Relaxed crystal structures

ZrB2 (P6/mmm), relaxed in r2SCAN:
{"group": "P6/mmm", "cell": {"a": 3.168, "c": 3.551}, "sites": [["Zr", "1a", 0, 0, 0], ["B", "2d", "1/3", "2/3", 0.5]]}

NbAlB4 (P6/mmm), relaxed in r2SCAN:
{"group": "P6/mmm", "cell": {"a": 2.999, "c": 6.819}, "sites": [["Nb", "1a", 0, 0, 0], ["Al", "1b", 0, 0, 0.5], ["B", "4h", "1/3", "2/3", 0.2623]]}

HfInB (P-3m1), relaxed in r2SCAN:
{"group": "P-3m1", "cell": {"a": 3.215, "c": 10.933}, "sites": [["Hf", "2c", 0, 0, 0.151], ["B", "2d", "1/3", "2/3", -0.0008], ["In", "2d", "1/3", "2/3", 0.3795]]}

HfInB (P-6m2), relaxed in r2SCAN:
{"group": "P-6m2", "cell": {"a": 3.215, "c": 11.092}, "sites": [["Hf", "2g", 0, 0, 0.149], ["B", "1c", "1/3", "2/3", 0], ["B", "1e", "2/3", "1/3", 0], ["In", "2h", "1/3", "2/3", 0.3726]]}

MgMoB4 (P6/mmm), relaxed in r2SCAN:
{"group": "P6/mmm", "cell": {"a": 3, "c": 6.97}, "sites": [["Mo", "1a", 0, 0, 0], ["Mg", "1b", 0, 0, 0.5], ["B", "4h", "1/3", "2/3", 0.2423]]}

MgCrB4 (P6/mmm), relaxed in r2SCAN:
{"group": "P6/mmm", "cell": {"a": 3.007, "c": 6.688}, "sites": [["Cr", "1a", 0, 0, 0], ["Mg", "1b", 0, 0, 0.5], ["B", "4h", "1/3", "2/3", 0.2314]]}

MgCrB4 (P6/mmm), no spin, relaxed in r2SCAN:
{"group": "P6/mmm", "cell": {"a": 2.96, "c": 6.676}, "sites": [["Cr", "1a", 0, 0, 0], ["Mg", "1b", 0, 0, 0.5], ["B", "4h", "1/3", "2/3", 0.2277]]}

ScHfB (P-3m1), relaxed in r2SCAN:
{"group": "P-3m1", "cell": {"a": 3.188, "c": 11.553}, "sites": [["Hf", "2c", 0, 0, 0.1462], ["B", "2d", "1/3", "2/3", -0.0004], ["Sc", "2d", "1/3", "2/3", 0.3827]]}

Li3AgB2 (P3m1), relaxed in r2SCAN:
{"group": "P3m1", "cell": {"a": 2.983, "c": 10.342}, "sites": [["B", "1b", "1/3", "2/3", 0], ["B", "1c", "2/3", "1/3", -0.0003], ["Li", "1a", 0, 0, 0.1428], ["Ag", "1b", "1/3", "2/3", 0.3756], ["Li", "1c", "2/3", "1/3", 0.5834], ["Li", "1a", 0, 0, 0.8577]]}

Li3CuB2 (P3m1), relaxed in r2SCAN:
{"group": "P3m1", "cell": {"a": 2.955, "c": 9.81}, "sites": [["B", "1b", "1/3", "2/3", 0.0004], ["B", "1c", "2/3", "1/3", 0], ["Li", "1a", 0, 0, 0.1523], ["Cu", "1b", "1/3", "2/3", 0.3716], ["Li", "1c", "2/3", "1/3", 0.5634], ["Li", "1a", 0, 0, 0.8503]]}

ZrTlB (P-6m2), relaxed in r2SCAN:
{"group": "P-6m2", "cell": {"a": 3.277, "c": 11.268}, "sites": [["Zr", "2g", 0, 0, 0.1473], ["B", "1c", "1/3", "2/3", 0], ["B", "1e", "2/3", "1/3", 0], ["Tl", "2h", "1/3", "2/3", 0.3718]]}
